Relaxed structures: Ca8Zn3Ag

In Ca8Zn3Ag, every Zn atom was replaced by Cu, Pd, Cd or Au. Each began in the structure of Ca8Zn3Ag, and the atoms and the lattice relaxed within its symmetry.

Ca8Zn3Ag (P422), relaxed in PBEsol (our DFT code):
{"group": "P422", "cell": {"a": 7.356, "c": 6.59}, "sites": [["Ag", "1b", 0, 0, 0.5], ["Ca", "8p", 0.1756, 0.3235, 0.7505], ["Zn", "1a", 0, 0, 0], ["Zn", "1c", 0.5, 0.5, 0], ["Zn", "1d", 0.5, 0.5, 0.5]]}

Ca8Zn3Ag (P422), relaxed in N12 (VASP):
{"group": "P422", "cell": {"a": 7.508, "c": 6.458}, "sites": [["Ag", "1b", 0, 0, 0.5], ["Ca", "8p", 0.1726, 0.3299, 0.751], ["Zn", "1a", 0, 0, 0], ["Zn", "1c", 0.5, 0.5, 0], ["Zn", "1d", 0.5, 0.5, 0.5]]}

Ca8Zn3Ag (P422), relaxed in r2SCAN+SOC (our DFT code):
{"group": "P422", "cell": {"a": 7.451, "c": 6.7}, "sites": [["Ag", "1b", 0, 0, 0.5], ["Ca", "8p", 0.1764, 0.3228, 0.7509], ["Zn", "1a", 0, 0, 0], ["Zn", "1c", 0.5, 0.5, 0], ["Zn", "1d", 0.5, 0.5, 0.5]]}

Ca8Zn3Ag (P422), relaxed in HSE06 (our DFT code):
{"group": "P422", "cell": {"a": 7.576, "c": 6.726}, "sites": [["Ag", "1b", 0, 0, 0.5], ["Ca", "8p", 0.1745, 0.3251, 0.7509], ["Zn", "1a", 0, 0, 0], ["Zn", "1c", 0.5, 0.5, 0], ["Zn", "1d", 0.5, 0.5, 0.5]]}

Ca8Zn3Ag (P422), relaxed in AM05 (SIESTA):
{"group": "P422", "cell": {"a": 7.454, "c": 6.419}, "sites": [["Ag", "1b", 0, 0, 0.5], ["Ca", "8p", 0.1733, 0.3293, 0.7511], ["Zn", "1a", 0, 0, 0], ["Zn", "1c", 0.5, 0.5, 0], ["Zn", "1d", 0.5, 0.5, 0.5]]}

Ca8Cu3Ag (P422), relaxed in PBEsol (our DFT code):
{"group": "P422", "cell": {"a": 7.26, "c": 6.362}, "sites": [["Ag", "1b", 0, 0, 0.5], ["Ca", "8p", 0.1798, 0.3262, 0.7523], ["Cu", "1a", 0, 0, 0], ["Cu", "1c", 0.5, 0.5, 0], ["Cu", "1d", 0.5, 0.5, 0.5]]}

Ca8Cu3Ag (P422), relaxed in HSE06 (our DFT code):
{"group": "P422", "cell": {"a": 7.477, "c": 6.551}, "sites": [["Ag", "1b", 0, 0, 0.5], ["Ca", "8p", 0.1782, 0.3267, 0.7519], ["Cu", "1a", 0, 0, 0], ["Cu", "1c", 0.5, 0.5, 0], ["Cu", "1d", 0.5, 0.5, 0.5]]}

Ca8AgPd3 (P422), relaxed in PBEsol (our DFT code):
{"group": "P422", "cell": {"a": 7.163, "c": 6.362}, "sites": [["Ag", "1b", 0, 0, 0.5], ["Ca", "8p", 0.1831, 0.3238, 0.7539], ["Pd", "1a", 0, 0, 0], ["Pd", "1c", 0.5, 0.5, 0], ["Pd", "1d", 0.5, 0.5, 0.5]]}

Ca8AgPd3 (P422), relaxed in HSE06 (our DFT code):
{"group": "P422", "cell": {"a": 7.27, "c": 6.639}, "sites": [["Ag", "1b", 0, 0, 0.5], ["Ca", "8p", 0.1864, 0.3233, 0.7544], ["Pd", "1a", 0, 0, 0], ["Pd", "1c", 0.5, 0.5, 0], ["Pd", "1d", 0.5, 0.5, 0.5]]}

Ca8Cd3Ag (P422), relaxed in PBEsol (our DFT code):
{"group": "P422", "cell": {"a": 7.545, "c": 6.692}, "sites": [["Ag", "1b", 0, 0, 0.5], ["Ca", "8p", 0.1698, 0.3235, 0.7474], ["Cd", "1a", 0, 0, 0], ["Cd", "1c", 0.5, 0.5, 0], ["Cd", "1d", 0.5, 0.5, 0.5]]}

Ca8Cd3Ag (P422), relaxed in HSE06 (our DFT code):
{"group": "P422", "cell": {"a": 7.779, "c": 6.768}, "sites": [["Ag", "1b", 0, 0, 0.5], ["Ca", "8p", 0.1696, 0.3264, 0.7488], ["Cd", "1a", 0, 0, 0], ["Cd", "1c", 0.5, 0.5, 0], ["Cd", "1d", 0.5, 0.5, 0.5]]}

Ca8AgAu3 (P422), relaxed in PBEsol (our DFT code):
{"group": "P422", "cell": {"a": 7.254, "c": 6.54}, "sites": [["Ag", "1b", 0, 0, 0.5], ["Au", "1a", 0, 0, 0], ["Au", "1c", 0.5, 0.5, 0], ["Au", "1d", 0.5, 0.5, 0.5], ["Ca", "8p", 0.1811, 0.3235, 0.7521]]}

Ca8AgAu3 (P422), relaxed in N12 (VASP):
{"group": "P422", "cell": {"a": 7.351, "c": 6.521}, "sites": [["Ag", "1b", 0, 0, 0.5], ["Au", "1a", 0, 0, 0], ["Au", "1c", 0.5, 0.5, 0], ["Au", "1d", 0.5, 0.5, 0.5], ["Ca", "8p", 0.1774, 0.3267, 0.7518]]}

Ca8AgAu3 (P422), relaxed in r2SCAN+SOC (our DFT code):
{"group": "P422", "cell": {"a": 7.284, "c": 6.705}, "sites": [["Ag", "1b", 0, 0, 0.5], ["Au", "1a", 0, 0, 0], ["Au", "1c", 0.5, 0.5, 0], ["Au", "1d", 0.5, 0.5, 0.5], ["Ca", "8p", 0.1852, 0.3214, 0.753]]}

Ca8AgAu3 (P422), relaxed in HSE06 (our DFT code):
{"group": "P422", "cell": {"a": 7.412, "c": 6.713}, "sites": [["Ag", "1b", 0, 0, 0.5], ["Au", "1a", 0, 0, 0], ["Au", "1c", 0.5, 0.5, 0], ["Au", "1d", 0.5, 0.5, 0.5], ["Ca", "8p", 0.1818, 0.3238, 0.7527]]}

Ca8AgAu3 (P422), relaxed in AM05 (SIESTA):
{"group": "P422", "cell": {"a": 7.33, "c": 6.478}, "sites": [["Ag", "1b", 0, 0, 0.5], ["Au", "1a", 0, 0, 0], ["Au", "1c", 0.5, 0.5, 0], ["Au", "1d", 0.5, 0.5, 0.5], ["Ca", "8p", 0.1777, 0.3266, 0.7519]]}

Ca8Cd3Ag (P422), held on the lattice of Ca8Zn3Ag, relaxed in r2SCAN (our DFT code):
{"group": "P422", "cell": {"a": 7.456, "c": 6.694}, "sites": [["Ag", "1b", 0, 0, 0.5], ["Ca", "8p", 0.1694, 0.3245, 0.7478], ["Cd", "1a", 0, 0, 0], ["Cd", "1c", 0.5, 0.5, 0], ["Cd", "1d", 0.5, 0.5, 0.5]]}

Ca8Cd3Ag (P422), held on the lattice of Ca8Zn3Ag, relaxed in PBEsol (our DFT code):
{"group": "P422", "cell": {"a": 7.356, "c": 6.59}, "sites": [["Ag", "1b", 0, 0, 0.5], ["Ca", "8p", 0.1688, 0.3248, 0.7474], ["Cd", "1a", 0, 0, 0], ["Cd", "1c", 0.5, 0.5, 0], ["Cd", "1d", 0.5, 0.5, 0.5]]}

Ca8Cd3Ag (P422), held on the lattice of Ca8Zn3Ag, relaxed in HSE06 (our DFT code):
{"group": "P422", "cell": {"a": 7.578, "c": 6.722}, "sites": [["Ag", "1b", 0, 0, 0.5], ["Ca", "8p", 0.1688, 0.326, 0.7484], ["Cd", "1a", 0, 0, 0], ["Cd", "1c", 0.5, 0.5, 0], ["Cd", "1d", 0.5, 0.5, 0.5]]}
